Relaxed surfaces of Sr6La2Al4O15 (Cmc21)

Miller indices refer to the conventional cell with roughly a = 11.2 Å, b = 19.4 Å, c = 6.7 Å. A slab's termination, or an adsorbate's site, needn't be the most stable one. Unless it was free, the lattice is the bulk crystal's, which may come from another functional.

A (110) slab (16 Al, 8 La, 60 O and 24 Sr atoms), relaxed in r2SCAN:
108
Lattice="6.774 0 0 0 11.4331 0 0 0 35.2909" pbc="T T F"
Sr 3.484 0.1 8.21
La 5.047 5.77 8.296
O 6.568 7.485 8.461
O 4.279 2.248 8.589
O 6.62 4.075 8.579
O 4.45 9.581 8.941
O 2.837 5.802 9.137
Sr 2.155 3.416 9.423
Al 5.532 3.054 9.504
Sr 2.11 8.454 9.554
Al 5.613 8.456 9.57
O 1.778 11.111 9.716
O 4.757 7.061 10.347
O 4.677 4.41 10.38
O 6.356 2.275 10.846
Al 3.392 5.834 10.949
O 6.626 8.962 10.897
Al 2.292 0.044 11.339
Sr 0.169 5.992 11.272
Sr 5.722 11.27 11.335
O 2.971 1.663 11.463
O 2.185 4.493 11.644
O 2.328 7.172 11.632
O 3.391 10.298 11.989
La 4.457 3.21 12.475
Sr 4.57 8.269 12.561
O 1.071 0.105 12.702
La 1.059 2.55 12.805
O 4.415 5.711 12.832
Sr 1.219 8.982 12.939
O 5.581 1.367 13.615
O 6.71 7.044 13.736
O 5.771 10.057 13.704
O 6.5 4.222 13.766
Al 5.644 5.717 14.145
Sr 2.28 5.835 14.152
Al 6.703 0.027 14.378
O 3.039 3.296 14.365
Sr 3.669 11.271 14.35
O 3.295 8.237 14.641
O 1.045 1.568 15.167
O 1.257 10.103 15.227
Al 2.244 2.759 15.831
O 5.082 5.711 15.786
Sr 5.631 2.798 15.918
Sr 5.77 8.639 15.889
Al 2.301 8.805 15.945
O 5.753 11.425 15.991
O 1.63 4.123 16.727
O 1.438 7.516 16.74
O 3.266 1.69 16.796
O 3.214 9.783 17.091
La 1.19 0.098 17.253
Sr 3.413 5.848 17.596
Sr 0.026 5.745 17.695
La 4.577 0.061 18.038
O 6.601 1.809 18.2
O 6.653 9.902 18.495
O 4.825 4.077 18.551
O 5.018 7.47 18.564
O 2.366 0.167 19.299
Al 5.688 2.788 19.346
Sr 2.383 2.954 19.402
Sr 2.244 8.795 19.373
O 1.695 5.881 19.505
Al 5.631 8.834 19.46
O 4.644 1.489 20.063
O 4.432 10.024 20.124
O 6.682 3.356 20.65
Al 3.316 0.132 20.913
Sr 0.282 0.322 20.94
O 6.426 8.296 20.926
Sr 5.667 5.757 21.139
Al 2.257 5.876 21.146
O 3.113 7.37 21.525
O 2.384 1.535 21.587
O 3.323 4.549 21.555
O 2.194 10.226 21.675
Sr 4.606 2.611 22.351
O 1.028 5.882 22.459
La 4.447 9.043 22.485
O 4.458 0.054 22.589
Sr 1.183 3.323 22.73
La 1.07 8.383 22.816
O 0.004 1.294 23.302
O 5.572 7.1 23.647
O 5.715 4.42 23.659
O 6.358 9.929 23.828
Al 5.679 0.115 23.951
Sr 2.335 0.323 23.956
Sr 3.556 5.6 24.019
Al 0.005 5.759 24.342
O 3.239 2.63 24.394
O 2.969 9.318 24.445
O 1.37 4.532 24.944
O 1.29 7.182 24.911
O 5.165 0.482 25.575
Al 2.226 3.137 25.721
Sr 5.497 3.138 25.737
Al 2.145 8.538 25.787
Sr 5.542 8.176 25.868
O 6.224 5.79 26.154
O 1.063 2.011 26.349
O 3.233 7.518 26.712
O 0.892 9.344 26.702
O 3.181 4.107 26.83
La 1.659 5.822 26.995
Sr 0.097 0.06 27.081

A (001) slab (16 Al, 8 La, 60 O and 24 Sr atoms), relaxed in r2SCAN with the first 43 atoms held:
108
Lattice="11.3531 0 0 -5.6766 9.9243 0 0 0 28.3956" pbc="T T F"
O 1.703 0.909 11.671
O 9.65 0.909 11.671
O 5.677 8.061 11.806
Sr 0 3.56 12.333
Al 3.006 1.796 12.417
Al 8.348 1.796 12.417
O -1.358 5.885 12.405
O 1.358 5.885 12.405
Al 5.677 6.436 12.41
O 0 8.228 12.505
Sr -2.693 8.342 12.484
Sr 2.693 8.342 12.484
O 2.432 3.237 13.239
O 8.921 3.237 13.239
O 4.227 6.089 13.34
O 7.126 6.089 13.34
Al 0 6.682 13.44
Sr 0 0.059 13.537
O 3.978 0.817 13.477
O 7.375 0.817 13.477
Sr 5.677 3.022 13.802
O 0 4.852 14.594
La -2.486 5.129 14.67
La 2.486 5.129 14.67
O -1.44 7.387 14.687
O 1.44 7.387 14.687
Sr 0 9.511 14.741
O -3.973 9.016 15.058
O 3.973 9.016 15.058
O 0 1.863 15.193
Sr 5.677 6.365 15.72
Al 0 3.489 15.797
O 4.319 4.039 15.792
O 7.034 4.039 15.792
Al -2.671 8.128 15.804
Al 2.671 8.128 15.804
Sr 2.984 1.582 15.871
Sr 8.369 1.582 15.871
O 5.677 1.697 15.892
O -3.244 6.687 16.626
O 3.244 6.687 16.626
O -1.449 3.835 16.727
O 1.449 3.835 16.727
O 0.109 4.535 7.442
O 1.726 7.517 7.499
O -1.715 7.436 7.596
La -2.138 5.218 7.733
La 2.321 5.333 7.673
Sr -0.077 9.202 7.78
O 4.62 4.629 8.079
O 5.169 1.678 8.243
O 7.434 3.637 8.21
Al 5.729 3.305 8.263
O -4.015 9.1 8.649
O 4.123 8.849 8.725
O -0.374 1.923 8.831
Al 0.092 3.541 8.927
Al -2.711 8.052 8.942
Al 2.606 8.122 8.919
Sr 5.59 6.871 9.126
Sr 8.643 1.433 9.226
Sr 2.795 1.384 9.259
O 1.741 3.809 9.521
O -3.277 6.464 9.53
O 2.83 6.547 9.733
O -1.157 4.444 9.842
O 1.491 9.181 9.754
O -1.558 8.892 9.98
Sr -5.667 9.918 10.166
Sr 0.002 6.831 10.498
O 4.044 2.44 11.148
O 7.353 2.46 11.12
O 5.659 5.289 11.066
Sr 5.666 0.497 11.249
La 3.284 4.722 11.221
La 8.094 4.747 11.201
Al 5.676 3.291 16.836
Sr 5.677 9.783 16.78
Sr -0.001 6.845 16.858
O -1.586 9.007 16.853
O 1.585 9.007 16.851
O 5.676 5.147 17.943
Sr 5.677 0.505 18.108
O 1.801 0.723 18.142
O 9.551 0.721 18.141
O 4.177 2.528 18.062
O 7.177 2.528 18.063
La 3.256 4.803 18.324
La 8.096 4.804 18.322
O 5.677 8.285 18.735
Sr 0 3.964 18.861
O -1.305 6.302 19.006
O 1.305 6.304 19.006
Sr -2.989 8.321 19.009
Sr 2.99 8.321 19.008
Al 2.958 1.686 19.107
Al 8.395 1.684 19.107
Al 5.677 6.56 19.236
Sr -0.001 0.876 19.836
O 1.855 2.837 19.826
O 9.502 2.831 19.828
O 7.267 6.299 19.85
O 4.087 6.299 19.85
O 3.89 0.477 20.002
O 7.463 0.476 20.001
Al -0.001 6.841 19.981
O -0.003 7.932 21.225
Sr 5.676 0.226 21.504
